Relaxed structures: Pa-3 MgSe2(100) on F-43m GaN(100)

1 cell of MgSe2(100) on 4 of GaN(100), with [001] along [01-1]; the film is strained by −1.3% and −1.3% in the plane and +1.0% along its normal. The learned potential PET-MAD placed the film on the substrate, for up to three pairs of terminations. DFT then relaxed up to 6 Å on each side of the interface, with the rest of the substrate held and the rest of the film rigid, and the same atoms of each slab alone.

The strained slab of Pa-3 MgSe2(100) alone (12 Mg and 24 Se atoms), relaxed in r2SCAN+rVV10:
36
Lattice="0 6.359 0 -6.359 0 0 0 0 32" pbc="T T F"
Se -2.296 0.424 7.102
Se -4.101 3.603 7.097
Mg -1.731 2.835 8.047
Mg -4.667 6.014 8.05
Se -5.47 2.199 8.459
Se -0.925 5.378 8.461
Se -2.303 2.108 10.49
Se -4.093 5.284 10.49
Mg -4.824 2.783 11.084
Mg -1.574 5.965 11.086
Se -5.47 0.305 11.842
Se -0.925 3.486 11.842
Se -2.289 0.29 13.662
Se -4.111 3.469 13.662
Mg -1.61 2.791 14.36
Mg -4.79 5.971 14.36
Se -5.468 2.113 15.058
Se -0.932 5.293 15.058
Se -2.289 2.113 16.914
Se -4.111 5.293 16.914
Mg -4.79 2.791 17.612
Mg -1.61 5.971 17.612
Se -5.468 0.289 18.31
Se -0.932 3.469 18.311
Se -2.289 0.29 20.166
Se -4.111 3.469 20.166
Mg -1.646 2.771 20.906
Mg -4.755 5.953 20.902
Se -5.492 2.089 21.508
Se -0.908 5.266 21.507
Se -2.29 2.177 23.535
Se -4.111 5.359 23.532
Mg -4.912 2.813 23.948
Mg -1.491 5.99 23.948
Se -5.476 0.402 24.898
Se -0.926 3.58 24.903

The interface (36 Ga, 12 Mg, 36 N and 24 Se atoms), relaxed in r2SCAN+rVV10:
108
Lattice="0 6.359 0 -6.359 0 0 0 0 53.76" pbc="T T F"
Ga -4.768 1.589 7.442
Ga -1.588 4.769 7.442
N -3.102 1.591 8.01
N -0.079 1.592 8.004
N -6.281 4.771 8.01
N -3.258 4.771 8.004
Ga -3.178 0.001 9.136
Ga -0.001 0.003 9.136
Ga -6.358 3.18 9.136
Ga -3.18 3.183 9.136
N -1.59 0.005 10.265
N -4.769 3.185 10.265
N -1.59 3.177 10.264
N -4.769 6.357 10.264
Ga -4.769 1.591 11.386
Ga -1.589 1.591 11.387
Ga -4.769 4.77 11.387
Ga -1.589 4.771 11.386
N -3.179 1.59 12.505
N 0 1.59 12.505
N -3.179 4.769 12.505
N 0 4.769 12.505
Ga -3.179 0 13.629
Ga 0 0 13.629
Ga -3.179 3.179 13.629
Ga 0 3.179 13.629
N -4.769 0 14.753
N -1.59 0 14.753
N -4.769 3.179 14.753
N -1.59 3.179 14.753
Ga -4.769 1.59 15.878
Ga -1.59 1.59 15.878
Ga -4.769 4.769 15.878
Ga -1.59 4.769 15.878
N -3.179 1.59 17.002
N 0 1.59 17.002
N -3.179 4.769 17.002
N 0 4.769 17.002
Ga -3.179 0 18.126
Ga 0 0 18.126
Ga -3.179 3.179 18.126
Ga 0 3.179 18.126
N -4.769 0 19.25
N -1.59 0 19.25
N -4.769 3.179 19.25
N -1.59 3.179 19.25
Ga -4.769 1.59 20.374
Ga -1.59 1.59 20.374
Ga -4.769 4.769 20.374
Ga -1.59 4.769 20.374
N -6.357 1.589 21.5
N -3.179 1.589 21.514
N -3.181 4.767 21.491
N -0.001 4.766 21.467
Ga -3.183 3.191 22.632
Ga -0.002 3.197 22.597
Ga -6.347 6.337 22.595
Ga -3.186 6.345 22.63
N -4.792 3.192 23.73
N -1.574 3.234 23.741
N -4.785 6.293 23.742
N -1.566 6.347 23.712
Ga -4.86 1.575 24.812
Ga -1.6 1.607 24.802
Ga -4.77 4.72 24.919
Ga -1.48 4.814 24.875
N -3.239 1.661 25.741
N -0.057 1.529 25.991
N -6.283 4.778 26.112
N -3.108 4.881 26.073
Ga -3.182 0.258 26.837
Ga -0.247 3.119 27.011
Mg -6.351 0.035 27.467
Se -2.498 3.82 27.605
Se -2.998 0.527 29.151
Se -0.174 2.246 29.268
Mg -4.115 2.979 29.463
Se -4.879 5.494 29.754
Se -1.556 5.331 31.809
Se -3.398 2.229 31.867
Mg -4.075 6.038 32.517
Mg -0.907 2.908 32.595
Se -0.236 0.386 33.18
Se -4.767 3.576 33.254
Se -3.395 0.404 35.093
Se -1.572 3.584 35.093
Mg -4.073 2.906 35.791
Mg -0.893 6.086 35.791
Se -0.215 2.228 36.489
Se -4.752 5.408 36.489
Se -3.395 2.228 38.345
Se -1.572 5.408 38.345
Mg -0.893 2.906 39.043
Mg -4.073 6.086 39.043
Se -0.215 0.404 39.742
Se -4.752 3.584 39.741
Se -3.395 0.404 41.597
Se -1.572 3.584 41.597
Mg -4.039 2.889 42.333
Mg -0.93 6.066 42.337
Se -0.192 2.202 42.938
Se -4.775 5.383 42.939
Se -3.394 2.294 44.963
Se -1.573 5.471 44.966
Mg -0.775 2.925 45.379
Mg -4.195 6.108 45.379
Se -0.21 0.515 46.334
Se -4.76 3.697 46.329
